Relaxed crystal structures

MgSb2 (Pna21), relaxed in r2SCAN+rVV10:
{"group": "Pna2_1", "cell": {"a": 11.149, "b": 6.161, "c": 6.219}, "sites": [["Mg", "4a", 0.1468, 0.1081, 0.25], ["Sb", "4a", 0.1416, 0.4293, 0.5778], ["Sb", "4a", 0.9986, 0.2399, 0.9048]]}

MgAs2 (Pna21), relaxed in r2SCAN+rVV10:
{"group": "Pna2_1", "cell": {"a": 10.228, "b": 5.595, "c": 5.582}, "sites": [["Mg", "4a", 0.1479, 0.1081, 0.255], ["As", "4a", 0.1312, 0.4394, 0.5914], ["As", "4a", 0.9966, 0.2555, 0.9038]]}

MgCdSb4 (F222), relaxed in r2SCAN+rVV10:
{"group": "F222", "cell": {"a": 12.202, "b": 12.227, "c": 15.03}, "sites": [["Cd", "4a", 0, 0, 0], ["Mg", "8g", 0, 0, 0.333], ["Mg", "4d", 0.25, 0.25, 0.75], ["Cd", "8h", 0.25, 0.25, 0.0833], ["Sb", "16k", 0.146, 0.1044, 0.2081], ["Sb", "16k", 0.146, 0.1041, 0.5416], ["Sb", "16k", 0.1453, 0.1036, 0.8749]]}

MgCd2Sb6 (F222), relaxed in r2SCAN+rVV10:
{"group": "F222", "cell": {"a": 12.194, "b": 12.244, "c": 15.065}, "sites": [["Cd", "4a", 0, 0, 0], ["Mg", "8g", 0, 0, 0.3326], ["Cd", "4d", 0.25, 0.25, 0.75], ["Cd", "8h", 0.25, 0.25, 0.0827], ["Sb", "16k", 0.1461, 0.1047, 0.208], ["Sb", "16k", 0.1453, 0.1037, 0.5416], ["Sb", "16k", 0.1463, 0.1028, 0.8747]]}

MgCdSb4 (C2), relaxed in r2SCAN+rVV10:
{"group": "C2", "cell": {"a": 9.953, "b": 8.627, "c": 10.038, "beta": 120.23}, "sites": [["Mg", "4c", 0.7534, 0, 0.6877], ["Cd", "4c", 0.7469, -0.0005, 0.1867], ["Sb", "2a", 0, 0.0405, 0], ["Sb", "2b", 0, 0.0408, 0.5], ["Sb", "4c", 0.0001, 0.4576, 0.7479], ["Sb", "4c", 0.7891, 0.2496, 0.5186], ["Sb", "4c", 0.791, 0.2492, 0.0211]]}

MgCdSb4 (C2221), relaxed in r2SCAN+rVV10:
{"group": "C222_1", "cell": {"a": 9.69, "b": 9.766, "c": 7.643}, "sites": [["Mg", "4a", 0.0679, 0, 0], ["Cd", "4b", 0, 0.425, 0.25], ["Sb", "8c", 0.2578, 0.0949, 0.2572], ["Sb", "8c", 0.4001, 0.2594, 1.0094]]}
